Relaxed crystal structures

Mn2OF3 (P-1), relaxed in r2SCAN+U:
{"group": "P-1", "cell": {"a": 5.137, "b": 5.071, "c": 5.171, "alpha": 88.08, "beta": 84.31, "gamma": 83.54}, "sites": [["Mn", "1a", 0, 0, 0], ["Mn", "1e", 0.5, 0.5, 0], ["Mn", "1g", 0, 0.5, 0.5], ["Mn", "1f", 0.5, 0, 0.5], ["O", "2i", 0.3225, 0.3116, 0.3499], ["F", "2i", 0.1602, 0.644, 0.8332], ["F", "2i", 0.8531, 0.185, 0.6635], ["F", "2i", 0.6442, 0.8674, 0.1667]]}

CuMn2F6 (Cmmm), relaxed in r2SCAN+U:
{"group": "Cmmm", "cell": {"a": 7.547, "b": 10.646, "c": 3.289}, "sites": [["Mn", "4e", 0.25, 0.25, 0], ["Cu", "2d", 0, 0, 0.5], ["F", "8q", 0.179, 0.1269, 0.5], ["F", "4i", 0, 0.3047, 0]]}

NiMnOF2 (P-1), relaxed in r2SCAN+U:
{"group": "P-1", "cell": {"a": 5.863, "b": 5.648, "c": 5.58, "alpha": 57.36, "beta": 55.05, "gamma": 54.29}, "sites": [["Mn", "2i", 0.3972, 0.3272, 0.3674], ["Ni", "2i", 0.1829, 0.1409, 0.1459], ["O", "2i", 0.5424, 0.9683, 0.2359], ["F", "2i", 0.21, 0.5721, 0.9534], ["F", "2i", 0.9209, 0.246, 0.5652]]}

Mn3(CO3)F5 (P-62m), relaxed in r2SCAN+U:
{"group": "P-62m", "cell": {"a": 7.006, "c": 3.234}, "sites": [["Mn", "3f", 0.3921, 0, 0], ["C", "1b", 0, 0, 0.5], ["O", "3g", 0.1844, 0, 0.5], ["F", "2c", "1/3", "2/3", 0], ["F", "3g", 0.5505, 0, 0.5]]}
